Relaxed crystal structures

CaWN3 (C2/m), relaxed in r2SCAN:
{"group": "C2/m", "cell": {"a": 14.426, "b": 3.618, "c": 5.778, "beta": 106.27}, "sites": [["Ca", "4i", 0.0897, 0, 0.291], ["W", "4i", 0.343, 0, 0.1253], ["N", "4i", 0.1918, 0, 0.0214], ["N", "4i", 0.3703, 0, 0.4443], ["N", "4i", 0.4656, 0, 0.0564]]}

BaWN3 (P21/c), relaxed in r2SCAN:
{"group": "P2_1/c", "cell": {"a": 7.603, "b": 5.733, "c": 10.22, "beta": 131.14}, "sites": [["Ba", "4e", 0.21, 0.2392, 0.3698], ["W", "4e", 0.3417, 0.7374, 0.638], ["N", "4e", 0.0825, 0.565, 0.5706], ["N", "4e", 0.2949, 0.7434, 0.9441], ["N", "4e", 0.375, 0.0596, 0.7081]]}

Rb3W2N5 (I41), relaxed in r2SCAN:
{"group": "I4_1", "cell": {"a": 13.224, "c": 9.726}, "sites": [["Rb", "4a", 0, 0, 0], ["Rb", "4a", 0, 0, 0.4842], ["Rb", "8b", 0.0865, 0.7353, 0.9543], ["Rb", "8b", 0.0872, 0.2084, 0.2819], ["W", "8b", 0.0968, 0.7245, 0.5533], ["W", "8b", 0.1187, 0.1862, 0.7099], ["N", "8b", 0.0128, 0.6366, 0.4806], ["N", "8b", 0.0249, 0.8131, 0.6741], ["N", "8b", 0.0845, 0.3568, 0.0706], ["N", "8b", 0.1563, 0.8051, 0.413], ["N", "8b", 0.1617, 0.3079, 0.7952]]}

WN (P-6m2), relaxed in r2SCAN:
{"group": "P-6m2", "cell": {"a": 2.852, "c": 2.891}, "sites": [["W", "1a", 0, 0, 0], ["N", "1d", "1/3", "2/3", 0.5]]}

ScWN3 (R3c), relaxed in r2SCAN:
{"group": "R3c", "cell": {"a": 5.318, "c": 14.16}, "sites": [["Sc", "6a", 0, 0, 0], ["W", "6a", 0, 0, 0.2207], ["N", "18b", 0.0545, 0.3402, 0.2782]]}

LuWN3 (R3c), relaxed in r2SCAN:
{"group": "R3c", "cell": {"a": 5.464, "c": 14.011}, "sites": [["Lu", "6a", 0, 0, 0], ["W", "6a", 0, 0, 0.2318], ["N", "18b", 0.0732, 0.3377, 0.2902]]}

KWN2 (I-42d), relaxed in r2SCAN:
{"group": "I-42d", "cell": {"a": 5.727, "c": 8.929}, "sites": [["K", "4a", 0, 0, 0], ["W", "4b", 0, 0, 0.5], ["N", "8d", 0.4079, 0.25, 0.125]]}

Ca2W2N5 (C2/m), relaxed in r2SCAN:
{"group": "C2/m", "cell": {"a": 12.328, "b": 3.692, "c": 5.834, "beta": 99.97}, "sites": [["Ca", "4i", 0.4243, 0, 0.6902], ["W", "4i", 0.1456, 0, 0.8934], ["N", "2a", 0, 0, 0], ["N", "4i", 0.1132, 0, 0.5854], ["N", "4i", 0.3205, 0, 0.9852]]}
